Relaxed structures from a DFT study of these cases:
- MoO2Cl2 adsorbed on a full inhibitor layer of butylamine (bound by BuNH2 → C4H11N*; 1.7 per nm²) on amorphous Si3N4 with 4.3 NH2 and 4.3 NH per nm²
- the reaction N-H* + MoO2Cl2 → N-MoO2Cl* + HCl at a full inhibitor layer of butylamine (bound by BuNH2 → C4H11N*; 1.7 per nm²) on amorphous Si3N4 with 4.3 NH2 and 4.3 NH per nm²
- the reaction [C4H11N]* + MoO2Cl2 → [C4H11N]·MoO2Cl2 at a full inhibitor layer of butylamine (bound by BuNH2 → C4H11N*; 1.7 per nm²) on amorphous Si3N4 with 4.3 NH2 and 4.3 NH per nm²
- MoO2Cl2 adsorbed on a full inhibitor layer of butylamine (bound by BuNH2 → C4H11N*; 1.7 per nm²), less one molecule per cell, on amorphous Si3N4 with 4.3 NH2 and 4.3 NH per nm²
- the reaction N-H* + MoO2Cl2 → N-MoO2Cl* + HCl at a full inhibitor layer of butylamine (bound by BuNH2 → C4H11N*; 1.7 per nm²), less one molecule per cell, on amorphous Si3N4 with 4.3 NH2 and 4.3 NH per nm²
- the reaction [C4H11N]* + MoO2Cl2 → [C4H11N]·MoO2Cl2 at a full inhibitor layer of butylamine (bound by BuNH2 → C4H11N*; 1.7 per nm²), less one molecule per cell, on amorphous Si3N4 with 4.3 NH2 and 4.3 NH per nm²

They can include metastable forms and reference structures, such as a clean host or a free molecule. Learned potentials proposed many of the starting structures, and made any amorphous part.

A slab (C8H50N48Si31), relaxed in r2SCAN+rVV10 with the first 39 atoms held:
137
Lattice="10.7284 0 0 0.5929 10.8538 0 0 0 27.5" pbc="T T F"
H 2.188 4.547 6
H 5.754 2.33 6.18
H 10.494 4.261 6.169
H 3.997 7.335 6.398
H 6.981 8.052 6.417
H 3.483 2.948 6.589
H 6.258 10.457 6.727
H 5.228 4.859 6.786
Si 1.007 4.577 6.898
H 1.956 8.568 7.009
H 10.335 1.802 7.178
N 3.734 6.919 7.282
Si 5.192 1.868 7.478
N 3.711 2.662 7.536
N 8.811 6.255 7.483
H 2.967 10.382 7.474
N 5.474 0.144 7.553
H 8.732 0.884 7.605
H 11.187 8.916 7.608
N 0.959 6.191 7.706
Si 7.428 7.49 7.714
N 8.138 0.096 7.828
Si 4.791 5.75 7.882
Si 2.231 7.385 7.867
N 10.335 8.554 8.019
N 1.193 3.546 8.275
Si 10.277 6.88 8.401
N 3.258 10.443 8.433
Si 10.619 2.415 8.501
N 6.178 6.616 8.522
Si 6.697 0.455 8.707
N 6.376 2.136 8.839
Si 2.889 3.427 8.774
Si 9.291 9.658 8.783
Si 8.696 4.95 8.914
N 7.897 8.588 8.904
N 9.094 3.269 8.985
N 3.942 4.813 9.137
N 2.371 7.853 9.543
Si 2.188 0.784 9.605
N 0.477 1.084 9.582
Si 3.482 9.255 9.633
Si 7.553 2.986 9.766
N 9.802 5.961 9.776
N 7.28 4.703 9.938
N 3.053 2.231 10.006
N 5.015 8.691 10.039
Si 6.708 8.971 10.098
Si 6.46 6.22 10.221
N 7.043 10.662 10.285
N 9.628 10.394 10.413
Si 3.924 5.061 10.85
N 3.243 10.527 10.824
Si 10.568 0.059 11.008
Si 1.924 7.071 11.139
Si 7.766 0.385 11.246
N 8.089 2.13 11.18
N 5.039 6.252 11.22
N 7.043 7.639 11.17
N 2.308 5.315 11.316
Si 10.009 5.688 11.434
Si 4.721 7.908 11.614
Si 3.595 2.386 11.66
H 5.553 3.642 11.659
N 10.535 4.039 11.704
N 4.552 3.759 11.753
N 11.073 6.972 11.836
N 0.91 9.53 11.903
Si 9.533 2.658 12.142
N 3.051 7.939 12.16
N 10.528 1.252 12.292
Si 4.117 10.586 12.288
N 4.515 1.117 12.385
Si 1.411 4.195 12.358
N 8.635 5.837 12.425
N 2.173 2.645 12.605
H 6.134 9.511 12.614
Si 7.885 7.358 12.674
Si 10.53 8.435 12.694
N 5.157 9.241 12.688
N 7.27 0.218 12.892
H 8.328 5.032 12.953
N 8.921 8.589 13.03
Si 2.134 9.116 13.2
H 8.185 10.116 13.236
Si 1.237 1.321 13.312
Si 5.916 1.116 13.379
N 2.838 10.729 13.457
N 8.98 3.08 13.75
H 5.46 3.337 13.771
H 6.063 6.393 13.823
H 7.09 3.03 14.035
N 1.227 4.77 13.998
H 0.935 5.741 14.049
N 6.734 7.14 13.987
N 6.14 2.644 14.062
N 0.809 8.556 14.115
H 9.621 3.745 14.176
H 8.972 2.259 14.348
H 3.557 6.482 14.335
H 4.349 8.672 14.425
H 2.073 4.661 14.545
H 6.068 9.93 14.637
H 7.236 6.91 14.839
N 3.423 8.475 14.822
N 5.392 0.068 14.889
N 0.771 1.687 14.937
H 0.808 7.922 14.895
H 4.387 0.228 15.01
H 0.699 2.675 15.151
C 3.37 7.071 15.238
H 8.087 0.323 15.263
H 1.333 1.226 15.637
H 4.566 4.684 15.57
H 2.35 6.839 15.555
H 3.246 9.102 15.601
H 8.161 9.624 15.851
H 5.342 7.032 16.075
C 8.156 10.693 16.092
C 6.128 0.332 16.167
H 6.078 1.409 16.327
C 4.342 6.677 16.341
C 4.366 5.164 16.536
H 9.208 1.988 16.811
H 3.372 4.821 16.847
H 6.186 10.677 16.974
H 6.415 4.973 17.214
H 4.064 7.171 17.281
H 9.873 10.416 17.325
C 8.33 0.1 17.386
C 5.409 4.7 17.543
C 8.611 1.579 17.63
H 7.694 2.168 17.703
H 5.386 3.615 17.663
H 8.377 10.527 18.236
H 5.244 5.15 18.525
H 9.168 1.728 18.557

A slab (C8Cl2H50MoN48O2Si31), relaxed in r2SCAN+rVV10 with the first 39 atoms held:
142
Lattice="10.7284 0 0 0.5929 10.8538 0 0 0 25" pbc="T T F"
H 2.188 4.547 6
H 5.754 2.33 6.18
H 10.494 4.261 6.169
H 3.997 7.335 6.398
H 6.981 8.052 6.418
H 3.483 2.948 6.589
H 6.258 10.457 6.727
H 5.228 4.859 6.786
Si 1.007 4.577 6.898
H 1.956 8.568 7.009
H 10.335 1.802 7.179
N 3.734 6.919 7.282
Si 5.192 1.868 7.478
N 3.711 2.662 7.536
N 8.811 6.255 7.483
H 2.967 10.382 7.474
N 5.474 0.144 7.553
H 8.732 0.884 7.606
H 11.187 8.916 7.608
N 0.959 6.191 7.706
Si 7.428 7.49 7.714
N 8.138 0.096 7.828
Si 4.791 5.75 7.882
Si 2.231 7.385 7.867
N 10.335 8.554 8.019
N 1.193 3.546 8.275
Si 10.277 6.88 8.401
N 3.258 10.443 8.433
Si 10.619 2.415 8.501
N 6.178 6.616 8.522
Si 6.697 0.455 8.707
N 6.376 2.136 8.839
Si 2.889 3.427 8.774
Si 9.291 9.658 8.783
Si 8.696 4.95 8.914
N 7.897 8.588 8.904
N 9.094 3.269 8.985
N 3.942 4.813 9.137
N 2.371 7.853 9.543
Si 2.203 0.778 9.614
N 0.484 1.08 9.57
Si 3.502 9.248 9.628
Si 7.551 2.99 9.771
N 9.8 5.963 9.774
N 7.275 4.704 9.922
N 3.058 2.23 10.01
N 5.029 8.676 10.048
Si 6.718 8.97 10.11
Si 6.465 6.22 10.225
N 7.022 10.668 10.292
N 9.588 10.437 10.392
N 3.288 10.517 10.824
Si 3.943 5.052 10.851
Si 10.526 0.106 10.955
Si 1.942 7.038 11.132
N 8.084 2.142 11.193
N 5.047 6.251 11.231
N 7.06 7.635 11.18
Si 7.737 0.403 11.258
N 2.325 5.3 11.32
Si 10.015 5.664 11.422
Si 4.743 7.908 11.633
Si 3.608 2.382 11.668
H 5.572 3.651 11.746
N 4.566 3.751 11.743
N 10.544 4.02 11.677
N 0.842 9.511 11.747
N 11.091 6.94 11.834
Si 9.54 2.652 12.153
N 3.057 7.956 12.153
N 10.54 1.24 12.287
Si 4.173 10.581 12.298
N 4.534 1.127 12.411
Si 1.41 4.184 12.359
N 8.619 5.794 12.387
N 2.18 2.64 12.602
Si 7.901 7.323 12.684
Si 10.54 8.397 12.675
N 5.172 9.221 12.725
H 6.157 9.468 12.698
N 7.275 0.242 12.916
Si 2.059 9.228 12.919
H 8.453 5.048 13.049
N 8.95 8.546 13.055
Si 1.259 1.317 13.317
H 8.182 10.17 13.288
Si 5.925 1.148 13.428
N 2.836 10.695 13.396
N 9.033 3.073 13.771
H 5.489 3.392 13.838
H 6.212 6.216 13.868
N 6.195 2.695 14.032
H 7.141 3.081 13.999
N 1.163 4.742 13.985
N 6.763 7.059 14.006
N 0.935 8.597 14.017
H 0.893 5.714 14.08
H 9.726 3.688 14.195
H 3.916 6.084 14.313
H 8.974 2.247 14.36
H 1.93 4.544 14.612
H 5.811 10.048 14.646
H 3.613 8.319 14.829
N 5.424 0.158 14.934
N 0.875 1.628 14.948
H 7.28 6.946 14.873
H 0.999 8.076 14.874
H 8.189 9.397 15.2
H 4.527 0.493 15.295
H 0.723 2.564 15.287
H 3.743 3.643 15.269
H 5.073 7.866 15.321
C 3.711 6.356 15.356
H 2.634 6.293 15.494
H 1.282 1.022 15.644
N 4.077 7.775 15.556
H 7.125 0.973 15.873
H 10.427 10.324 15.881
C 6.435 0.15 16.058
H 5.474 5.339 16.082
C 7.746 9.673 16.163
C 3.767 4.028 16.297
C 4.406 5.414 16.321
H 7.009 8.905 16.423
H 2.723 4.12 16.62
O 3.872 10.293 16.59
H 9.128 0.801 16.799
H 5.515 2.89 16.851
C 10.013 10.603 16.854
H 5.895 0.37 16.98
H 3.985 2.059 17.182
C 4.487 3.03 17.19
C 8.845 9.697 17.225
H 4.347 5.814 17.338
Cl 1.715 7.617 17.423
H 9.214 8.676 17.353
Mo 3.674 8.893 17.534
H 10.812 10.531 17.595
O 5.176 8.284 18.001
H 4.513 3.376 18.226
H 8.42 9.989 18.191
Cl 2.922 9.803 19.499

A slab (C4H39N47Si31), relaxed in r2SCAN+rVV10 with the first 39 atoms held:
121
Lattice="10.7284 0 0 0.5929 10.8538 0 0 0 25" pbc="T T F"
H 2.188 4.547 6
H 5.754 2.33 6.18
H 10.494 4.261 6.169
H 3.997 7.335 6.398
H 6.981 8.052 6.418
H 3.483 2.948 6.589
H 6.258 10.457 6.727
H 5.228 4.859 6.786
Si 1.007 4.577 6.898
H 1.956 8.568 7.009
H 10.335 1.802 7.179
N 3.734 6.919 7.282
Si 5.192 1.868 7.478
N 3.711 2.662 7.536
N 8.811 6.255 7.483
H 2.967 10.382 7.474
N 5.474 0.144 7.553
H 8.732 0.884 7.606
H 11.187 8.916 7.608
N 0.959 6.191 7.706
Si 7.428 7.49 7.714
N 8.138 0.096 7.828
Si 4.791 5.75 7.882
Si 2.231 7.385 7.867
N 10.335 8.554 8.019
N 1.193 3.546 8.275
Si 10.277 6.88 8.401
N 3.258 10.443 8.433
Si 10.619 2.415 8.501
N 6.178 6.616 8.522
Si 6.697 0.455 8.707
N 6.376 2.136 8.839
Si 2.889 3.427 8.774
Si 9.291 9.658 8.783
Si 8.696 4.95 8.914
N 7.897 8.588 8.904
N 9.094 3.269 8.985
N 3.942 4.813 9.137
N 2.371 7.853 9.543
Si 2.193 0.777 9.61
N 0.476 1.083 9.579
Si 3.5 9.246 9.626
Si 7.55 2.989 9.774
N 9.811 5.953 9.775
N 7.277 4.705 9.926
N 3.052 2.227 10.005
N 5.026 8.676 10.047
Si 6.716 8.968 10.11
Si 6.469 6.225 10.226
N 7.022 10.668 10.292
N 9.586 10.434 10.403
Si 3.947 5.057 10.849
N 3.264 10.513 10.817
Si 10.524 0.105 10.972
Si 1.941 7.041 11.13
N 8.084 2.141 11.2
N 5.05 6.255 11.23
N 7.073 7.636 11.173
Si 7.731 0.401 11.265
N 2.326 5.303 11.306
Si 10.017 5.668 11.431
Si 4.734 7.908 11.636
Si 3.613 2.386 11.652
N 4.571 3.752 11.734
N 10.553 4.03 11.729
H 5.576 3.668 11.775
N 11.09 6.946 11.839
N 0.838 9.522 11.787
Si 9.539 2.656 12.166
N 3.05 7.954 12.15
N 10.539 1.243 12.306
Si 4.157 10.576 12.277
N 4.526 1.119 12.375
Si 1.433 4.2 12.374
N 8.626 5.803 12.393
N 2.195 2.65 12.601
Si 7.892 7.323 12.692
Si 10.54 8.395 12.694
N 5.163 9.229 12.707
H 6.15 9.468 12.682
N 7.253 0.227 12.929
Si 2.07 9.214 12.947
H 8.412 5.041 13.021
N 8.948 8.543 13.081
Si 1.28 1.334 13.312
H 8.171 10.143 13.279
Si 5.884 1.113 13.42
N 2.838 10.7 13.398
N 8.974 3.071 13.768
H 6.035 6.355 13.818
H 5.404 3.321 13.938
H 7.061 3.061 14.029
N 1.275 4.798 14.003
H 0.948 5.757 14.049
N 6.723 7.085 13.954
N 0.938 8.585 14.048
N 6.133 2.638 14.094
H 9.65 3.667 14.238
H 8.854 2.239 14.338
H 2.129 4.729 14.545
H 5.593 10.016 14.591
H 1.091 7.915 14.783
N 5.232 0.121 14.897
N 1.018 1.766 14.947
H 7.11 7.012 14.884
H 4.33 0.539 15.133
H 0.778 2.73 15.134
H 7.913 9.396 15.172
H 0.503 1.129 15.538
H 10.162 10.3 15.598
H 6.784 0.978 16.014
C 6.142 0.101 16.094
C 7.532 9.665 16.162
H 8.916 0.844 16.479
H 6.862 8.856 16.47
C 9.832 10.658 16.578
H 5.529 0.228 16.989
C 8.719 9.766 17.118
H 10.695 10.652 17.249
H 9.118 8.759 17.27
H 8.388 10.117 18.101

A molecule (C4Cl2H11MoNO2), relaxed in r2SCAN+rVV10:
21
C4Cl2H11MoNO2
C 2.436 -1.578 0.052
C 1.108 -1.142 -0.551
C 0.003 -1.071 0.497
C -1.359 -0.705 -0.061
N -1.37 0.626 -0.721
H 2.755 -0.875 0.824
H 2.351 -2.565 0.512
H 3.221 -1.626 -0.703
H 1.246 -0.159 -1.013
H 0.814 -1.834 -1.349
H 0.281 -0.362 1.28
H -0.099 -2.048 0.98
H -1.681 -1.457 -0.789
H -2.099 -0.663 0.739
H -2.28 0.802 -1.136
H -0.709 0.64 -1.493
Mo -0.898 2.486 0.559
O -1.664 1.595 1.773
O 0.713 1.999 0.425
Cl -0.751 4.572 1.485
Cl -2.019 3.366 -1.309

A slab (C4Cl2H39MoN47O2Si31), relaxed in r2SCAN+rVV10 with the first 39 atoms held:
126
Lattice="10.7284 0 0 0.5929 10.8538 0 0 0 25" pbc="T T F"
H 2.188 4.547 6
H 5.754 2.33 6.18
H 10.494 4.261 6.169
H 3.997 7.335 6.398
H 6.981 8.052 6.418
H 3.483 2.948 6.589
H 6.258 10.457 6.727
H 5.228 4.859 6.786
Si 1.007 4.577 6.898
H 1.956 8.568 7.009
H 10.335 1.802 7.179
N 3.734 6.919 7.282
Si 5.192 1.868 7.478
N 3.711 2.662 7.536
N 8.811 6.255 7.483
H 2.967 10.382 7.474
N 5.474 0.144 7.553
H 8.732 0.884 7.606
H 11.187 8.916 7.608
N 0.959 6.191 7.706
Si 7.428 7.49 7.714
N 8.138 0.096 7.828
Si 4.791 5.75 7.882
Si 2.231 7.385 7.867
N 10.335 8.554 8.019
N 1.193 3.546 8.275
Si 10.277 6.88 8.401
N 3.258 10.443 8.433
Si 10.619 2.415 8.501
N 6.178 6.616 8.522
Si 6.697 0.455 8.707
N 6.376 2.136 8.839
Si 2.889 3.427 8.774
Si 9.291 9.658 8.783
Si 8.696 4.95 8.914
N 7.897 8.588 8.904
N 9.094 3.269 8.985
N 3.942 4.813 9.137
N 2.371 7.853 9.543
Si 2.199 0.776 9.611
N 0.482 1.083 9.579
Si 3.503 9.247 9.63
Si 7.534 2.998 9.781
N 9.822 5.946 9.785
N 7.284 4.714 9.921
N 3.062 2.224 9.993
N 5.025 8.671 10.051
Si 6.714 8.968 10.112
Si 6.47 6.222 10.237
N 7.02 10.666 10.288
N 9.586 10.426 10.399
Si 3.971 5.047 10.836
N 3.275 10.517 10.825
Si 10.522 0.096 10.957
Si 1.946 7.056 11.13
N 8.092 2.133 11.18
N 7.059 7.643 11.186
Si 7.727 0.399 11.257
N 2.339 5.309 11.293
N 5.052 6.249 11.256
Si 10.016 5.69 11.452
Si 3.653 2.367 11.624
N 4.639 3.703 11.604
Si 4.747 7.911 11.648
N 10.559 4.053 11.824
N 0.854 9.526 11.784
N 11.105 6.95 11.861
Si 9.512 2.654 12.167
N 3.055 7.959 12.158
N 10.525 1.247 12.285
Si 1.477 4.172 12.312
Si 4.167 10.581 12.293
N 4.536 1.114 12.39
H 5.296 3.827 12.365
N 8.611 5.82 12.396
N 2.202 2.622 12.548
Si 7.896 7.352 12.705
Si 10.546 8.413 12.703
N 5.157 9.231 12.724
H 6.143 9.466 12.749
N 7.245 0.253 12.916
Si 2.075 9.226 12.962
H 8.459 5.092 13.081
N 8.955 8.578 13.053
Si 1.259 1.34 13.244
H 8.165 10.184 13.299
Si 5.895 1.157 13.435
N 2.832 10.734 13.409
N 8.889 3.001 13.73
N 6.146 2.711 14.018
H 7.044 3.184 13.958
N 1.66 4.884 13.982
H 1.218 5.808 13.978
H 6.074 6.428 13.962
N 6.772 7.157 14.008
H 2.66 5.073 14.069
N 0.941 8.604 14.05
H 8.55 2.182 14.221
H 9.432 3.579 14.364
H 5.425 3.184 14.546
H 5.689 10.091 14.712
N 0.783 1.864 14.873
H 7.188 7.168 14.928
H 1.035 8.043 14.88
N 5.26 0.224 14.951
H 4.329 0.619 15.131
H 10.535 1.645 15.053
H 7.997 0.125 15.292
H 1.319 1.33 15.553
Cl 3.457 3.034 15.74
O 10.3 4.48 15.668
H 7.89 9.471 15.815
Mo 1.183 4.069 16.029
C 8.013 10.522 16.101
C 6.066 0.338 16.217
H 6.161 1.404 16.426
H 10.722 10.262 16.421
O 1.823 5.471 16.701
H 6.068 10.74 17.017
H 10.005 8.83 17.14
C 10.151 9.904 17.282
C 8.814 10.624 17.394
H 8.387 0.827 17.633
Cl 0.862 2.696 17.866
H 10.757 10.048 18.177
H 8.235 10.208 18.225

A slab (C4Cl2H39MoN47O2Si31), relaxed in r2SCAN+rVV10 with the first 39 atoms held:
126
Lattice="10.7284 0 0 0.5929 10.8538 0 0 0 25" pbc="T T F"
H 2.188 4.547 6
H 5.754 2.33 6.18
H 10.494 4.261 6.169
H 3.997 7.335 6.398
H 6.981 8.052 6.418
H 3.483 2.948 6.589
H 6.258 10.457 6.727
H 5.228 4.859 6.786
Si 1.007 4.577 6.898
H 1.956 8.568 7.009
H 10.335 1.802 7.179
N 3.734 6.919 7.282
Si 5.192 1.868 7.478
N 3.711 2.662 7.536
N 8.811 6.255 7.483
H 2.967 10.382 7.474
N 5.474 0.144 7.553
H 8.732 0.884 7.606
H 11.187 8.916 7.608
N 0.959 6.191 7.706
Si 7.428 7.49 7.714
N 8.138 0.096 7.828
Si 4.791 5.75 7.882
Si 2.231 7.385 7.867
N 10.335 8.554 8.019
N 1.193 3.546 8.275
Si 10.277 6.88 8.401
N 3.258 10.443 8.433
Si 10.619 2.415 8.501
N 6.178 6.616 8.522
Si 6.697 0.455 8.707
N 6.376 2.136 8.839
Si 2.889 3.427 8.774
Si 9.291 9.658 8.783
Si 8.696 4.95 8.914
N 7.897 8.588 8.904
N 9.094 3.269 8.985
N 3.942 4.813 9.137
N 2.371 7.853 9.543
Si 2.204 0.781 9.608
N 0.486 1.083 9.568
Si 3.504 9.247 9.627
Si 7.531 3 9.782
N 9.823 5.947 9.785
N 7.291 4.716 9.931
N 3.055 2.236 10.012
N 5.028 8.67 10.035
Si 6.715 8.969 10.108
Si 6.473 6.224 10.231
N 7.017 10.668 10.29
N 9.582 10.436 10.394
Si 3.98 5.037 10.843
N 3.288 10.524 10.814
Si 10.52 0.105 10.942
Si 1.957 7.057 11.135
N 8.086 2.14 11.185
N 5.055 6.249 11.23
N 7.06 7.643 11.186
Si 7.724 0.404 11.26
N 2.36 5.312 11.344
Si 10.027 5.693 11.452
Si 3.661 2.368 11.646
N 4.672 3.691 11.604
Si 4.744 7.904 11.626
N 10.576 4.05 11.803
N 0.864 9.539 11.76
N 0.388 6.953 11.856
Si 9.519 2.662 12.148
N 3.06 7.982 12.132
N 10.527 1.256 12.262
Si 1.489 4.178 12.345
Si 4.177 10.574 12.275
N 4.549 1.106 12.402
H 5.22 3.895 12.429
N 8.65 5.844 12.431
N 2.226 2.629 12.612
Si 7.907 7.37 12.703
Si 10.564 8.426 12.684
N 5.175 9.222 12.695
H 6.161 9.463 12.669
N 7.255 0.243 12.924
Si 2.084 9.235 12.941
H 8.387 5.053 13.005
N 8.972 8.597 13.024
Si 1.246 1.32 13.258
H 8.207 10.172 13.289
N 2.854 10.726 13.396
Si 5.885 1.085 13.477
N 8.857 3.057 13.709
O 4.049 5.83 13.923
H 5.978 6.648 13.958
N 6.801 7.233 14.028
N 0.944 8.629 14.032
H 6.924 3.154 14.114
N 1.458 4.785 14.083
H 0.867 5.616 14.131
H 8.505 2.213 14.151
N 6.107 2.567 14.245
H 9.559 3.43 14.335
H 0.987 4.035 14.605
H 5.746 9.892 14.56
N 0.625 1.784 14.807
H 5.358 3.002 14.762
H 1.101 8.018 14.817
N 5.232 0.011 14.899
H 7.24 7.079 14.925
H 4.256 0.289 15.047
H 10.519 1.259 15.041
Mo 3.262 5.383 15.34
H 7.979 0.214 15.482
H 7.967 9.431 15.494
H 1.274 1.72 15.579
O 2.29 6.645 15.905
Cl 3.182 3.113 16.029
C 7.971 10.364 16.069
C 5.964 0.036 16.208
H 5.95 1.066 16.568
H 10.02 8.619 16.728
H 10.68 10.24 16.687
Cl 5.06 5.582 16.795
H 5.986 10.27 16.904
C 10.041 9.569 17.266
C 8.635 10.134 17.42
H 8.073 0.22 17.983
H 8.023 9.443 18.01
H 10.514 9.402 18.235

A slab (C4Cl2H39MoN47O2Si31), relaxed in r2SCAN+rVV10 with the first 39 atoms held:
126
Lattice="10.7284 0 0 0.5929 10.8538 0 0 0 25" pbc="T T F"
H 2.188 4.547 6
H 5.754 2.33 6.18
H 10.494 4.261 6.169
H 3.997 7.335 6.398
H 6.981 8.052 6.418
H 3.483 2.948 6.589
H 6.258 10.457 6.727
H 5.228 4.859 6.786
Si 1.007 4.577 6.898
H 1.956 8.568 7.009
H 10.335 1.802 7.179
N 3.734 6.919 7.282
Si 5.192 1.868 7.478
N 3.711 2.662 7.536
N 8.811 6.255 7.483
H 2.967 10.382 7.474
N 5.474 0.144 7.553
H 8.732 0.884 7.606
H 11.187 8.916 7.608
N 0.959 6.191 7.706
Si 7.428 7.49 7.714
N 8.138 0.096 7.828
Si 4.791 5.75 7.882
Si 2.231 7.385 7.867
N 10.335 8.554 8.019
N 1.193 3.546 8.275
Si 10.277 6.88 8.401
N 3.258 10.443 8.433
Si 10.619 2.415 8.501
N 6.178 6.616 8.522
Si 6.697 0.455 8.707
N 6.376 2.136 8.839
Si 2.889 3.427 8.774
Si 9.291 9.658 8.783
Si 8.696 4.95 8.914
N 7.897 8.588 8.904
N 9.094 3.269 8.985
N 3.942 4.813 9.137
N 2.371 7.853 9.543
Si 2.196 0.773 9.61
N 0.479 1.082 9.581
Si 3.505 9.246 9.632
Si 7.534 2.998 9.781
N 9.825 5.945 9.784
N 7.283 4.713 9.92
N 3.059 2.222 9.989
N 5.026 8.673 10.064
Si 6.718 8.967 10.116
Si 6.471 6.222 10.236
N 7.023 10.667 10.292
N 9.586 10.424 10.404
Si 3.972 5.05 10.836
N 3.268 10.515 10.826
Si 10.522 0.094 10.962
Si 1.944 7.057 11.131
N 8.094 2.135 11.183
N 7.073 7.637 11.179
Si 7.729 0.4 11.263
N 2.339 5.311 11.291
N 5.054 6.251 11.257
Si 10.018 5.685 11.45
Si 3.653 2.369 11.615
N 4.639 3.704 11.599
Si 4.746 7.91 11.663
N 10.563 4.049 11.824
N 0.845 9.523 11.795
N 11.103 6.947 11.865
Si 9.515 2.653 12.171
N 3.052 7.958 12.163
N 10.528 1.246 12.29
Si 1.48 4.171 12.31
Si 4.165 10.581 12.292
N 4.535 1.115 12.375
H 5.3 3.817 12.358
N 8.61 5.802 12.388
N 2.207 2.624 12.547
Si 7.892 7.33 12.704
Si 10.539 8.404 12.713
N 5.151 9.233 12.74
H 6.139 9.461 12.786
N 7.249 0.266 12.931
Si 2.071 9.225 12.968
H 8.476 5.086 13.089
N 8.945 8.558 13.078
Si 1.263 1.344 13.245
H 8.157 10.202 13.317
Si 5.889 1.175 13.421
N 2.829 10.734 13.41
N 8.899 2.986 13.741
H 7.064 3.183 13.938
H 6.103 6.305 13.912
N 6.147 2.741 13.971
N 1.667 4.884 13.978
H 1.231 5.811 13.976
N 6.736 7.09 13.966
H 2.668 5.066 14.066
N 0.938 8.598 14.059
H 8.58 2.154 14.222
H 9.44 3.565 14.376
H 5.448 3.208 14.533
H 5.478 10.219 14.729
N 0.811 1.881 14.879
H 7.069 7.204 14.912
H 1.044 8.021 14.878
N 5.232 0.307 14.955
H 10.573 1.639 15.084
H 4.407 0.864 15.216
H 7.879 9.498 15.201
H 1.37 1.353 15.545
H 10.165 10.349 15.64
O 10.302 4.485 15.676
Cl 3.489 3.059 15.755
H 6.866 1.101 15.998
Mo 1.188 4.079 16.026
C 6.183 0.259 16.121
C 7.51 9.788 16.191
H 6.802 9.013 16.507
H 8.966 0.902 16.555
C 9.844 10.702 16.625
O 1.831 5.493 16.675
H 5.607 0.439 17.03
C 8.699 9.84 17.149
H 9.062 8.819 17.296
H 10.704 10.659 17.296
Cl 0.893 2.73 17.881
H 8.375 10.195 18.133

A slab (C4H39N47Si31), relaxed in r2SCAN+rVV10 with the first 39 atoms held:
121
Lattice="10.7284 0 0 0.5929 10.8538 0 0 0 25" pbc="T T F"
H 2.188 4.547 6
H 5.754 2.33 6.18
H 10.494 4.261 6.169
H 3.997 7.335 6.398
H 6.981 8.052 6.418
H 3.483 2.948 6.589
H 6.258 10.457 6.727
H 5.228 4.859 6.786
Si 1.007 4.577 6.898
H 1.956 8.568 7.009
H 10.335 1.802 7.179
N 3.734 6.919 7.282
Si 5.192 1.868 7.478
N 3.711 2.662 7.536
N 8.811 6.255 7.483
H 2.967 10.382 7.474
N 5.474 0.144 7.553
H 8.732 0.884 7.606
H 11.187 8.916 7.608
N 0.959 6.191 7.706
Si 7.428 7.49 7.714
N 8.138 0.096 7.828
Si 4.791 5.75 7.882
Si 2.231 7.385 7.867
N 10.335 8.554 8.019
N 1.193 3.546 8.275
Si 10.277 6.88 8.401
N 3.258 10.443 8.433
Si 10.619 2.415 8.501
N 6.178 6.616 8.522
Si 6.697 0.455 8.707
N 6.376 2.136 8.839
Si 2.889 3.427 8.774
Si 9.291 9.658 8.783
Si 8.696 4.95 8.914
N 7.897 8.588 8.904
N 9.094 3.269 8.985
N 3.942 4.813 9.137
N 2.371 7.853 9.543
Si 2.197 0.779 9.61
N 0.478 1.083 9.578
Si 3.498 9.246 9.624
Si 7.549 2.989 9.774
N 9.808 5.956 9.777
N 7.279 4.706 9.93
N 3.055 2.229 10.008
N 5.025 8.674 10.035
Si 6.713 8.97 10.106
Si 6.469 6.224 10.227
N 7.02 10.668 10.289
N 9.587 10.435 10.401
Si 3.948 5.053 10.849
N 3.272 10.515 10.815
Si 10.524 0.106 10.968
Si 1.943 7.038 11.129
N 8.082 2.14 11.2
N 5.05 6.251 11.229
N 7.06 7.642 11.181
Si 7.729 0.399 11.263
N 2.325 5.299 11.304
Si 10.014 5.675 11.435
Si 4.737 7.906 11.622
Si 3.616 2.384 11.659
N 4.571 3.75 11.738
N 10.547 4.033 11.729
H 5.575 3.679 11.818
N 11.094 6.947 11.838
N 0.848 9.525 11.779
N 3.056 7.952 12.146
Si 9.536 2.656 12.164
N 10.536 1.244 12.305
Si 4.162 10.576 12.274
N 4.53 1.119 12.387
Si 1.43 4.199 12.373
N 8.629 5.821 12.409
N 2.192 2.647 12.603
Si 7.896 7.345 12.697
Si 10.549 8.402 12.687
N 5.169 9.226 12.692
H 6.154 9.472 12.655
N 7.249 0.218 12.921
Si 2.077 9.213 12.942
H 8.382 5.04 13
N 8.959 8.562 13.061
Si 1.278 1.329 13.31
H 8.181 10.137 13.276
Si 5.887 1.097 13.438
N 2.844 10.699 13.398
N 8.969 3.076 13.764
H 5.995 6.496 13.871
H 5.395 3.288 14.02
N 1.27 4.794 14.004
N 6.757 7.151 14.002
N 0.945 8.591 14.043
N 6.135 2.61 14.141
H 7.055 3.045 14.056
H 0.95 5.755 14.052
H 9.639 3.681 14.23
H 8.851 2.25 14.342
H 2.121 4.714 14.547
H 5.69 9.943 14.557
H 1.094 7.924 14.781
N 5.223 0.062 14.884
N 1.005 1.741 14.949
H 7.206 6.952 14.889
H 4.265 0.389 15.044
H 0.741 2.695 15.157
H 8.004 0.018 15.418
H 0.524 1.077 15.538
H 7.819 9.315 15.486
C 7.93 10.258 16.033
C 5.986 0.079 16.173
H 6.084 1.123 16.471
H 10.606 9.839 16.599
H 9.771 8.307 16.728
H 5.969 10.413 16.916
C 9.915 9.269 17.225
C 8.585 9.995 17.382
H 8.14 0.088 17.914
H 7.909 9.397 18.004
H 10.39 9.09 18.191
